Relaxed point defects in Cu2AsO4 (I41/amd)

Each is one defect in a periodic cell, named by the atoms that it adds and removes. Nearby atoms may have rearranged, and its site needn't be the most stable one. Unless it was free, the lattice is the bulk crystal's, which may come from another functional.

One O vacancy (As10Cu20O39, net moment 10 μB), relaxed in r2SCAN:
69
Lattice="0 0 -10.0526 8.4319 2.8106 5.0263 2.8106 -8.4319 -5.0263" pbc="T T T"
O 2.796 -8.372 -12.262
O 2.811 -5.54 -12.22
As 2.805 -6.975 -11.28
O 7.026 -7.003 -10.36
O 4.224 -6.99 -10.318
O 1.352 -1.379 -10.33
Cu 5.624 -5.603 -9.991
O 1.399 -4.189 -9.681
O 4.226 -4.193 -9.69
O 7.011 -4.193 -9.732
As 8.421 -4.203 -8.76
As 2.816 -4.207 -8.721
O 2.814 -5.623 -7.758
O 8.407 -5.627 -7.804
O 2.816 -2.785 -7.767
O 8.43 -2.796 -7.787
O 2.82 0.006 -7.785
Cu 7.056 -1.354 -7.56
Cu 6.933 -6.985 -7.516
Cu 4.224 -1.378 -7.483
Cu 4.065 -7.046 -7.375
Cu 1.396 -1.368 -7.433
O 5.644 -5.519 -7.203
O 5.64 0.026 -7.239
O 5.662 -2.707 -7.138
As 5.655 1.431 -6.263
As 5.66 -4.152 -6.21
O 1.415 -4.202 -5.338
O 4.226 -4.156 -5.26
O 9.838 -4.174 -5.267
O 7.067 1.429 -5.299
O 7.069 -4.182 -5.22
Cu 2.815 -8.337 -5.107
Cu 2.822 -5.596 -5.027
Cu 8.472 -5.607 -4.999
Cu 2.788 -2.785 -5.028
Cu 2.784 0.017 -5.034
Cu 8.438 -2.772 -4.9
Cu 8.429 0.021 -4.938
O 1.421 -1.409 -4.833
O 4.234 -6.969 -4.659
O 7.058 -6.997 -4.68
O 4.182 -1.371 -4.673
O 7.019 -1.359 -4.656
As 5.647 -6.993 -3.705
As 5.596 -1.366 -3.704
O 5.621 -2.791 -2.752
O 5.677 -5.578 -2.732
O 5.558 0.058 -2.745
Cu 1.4 -4.174 -2.555
Cu 4.239 -4.183 -2.464
Cu 7.092 -4.184 -2.479
Cu 6.999 1.448 -2.416
Cu 9.992 -4.249 -2.343
O 8.554 -5.57 -2.188
O 2.803 -2.786 -2.198
O 8.411 -2.743 -2.234
O 2.673 0.06 -2.192
O 8.402 0.057 -2.203
As 2.767 -1.37 -1.238
As 8.408 -1.367 -1.244
O 6.989 -1.391 -0.278
O 4.196 -1.347 -0.298
Cu 5.596 -2.786 0.005
Cu 5.631 0.031 -0.004
O 7.013 1.401 0.204
O 9.833 -4.176 0.333
As 8.436 1.552 1.303
O 8.442 -0.058 2.069
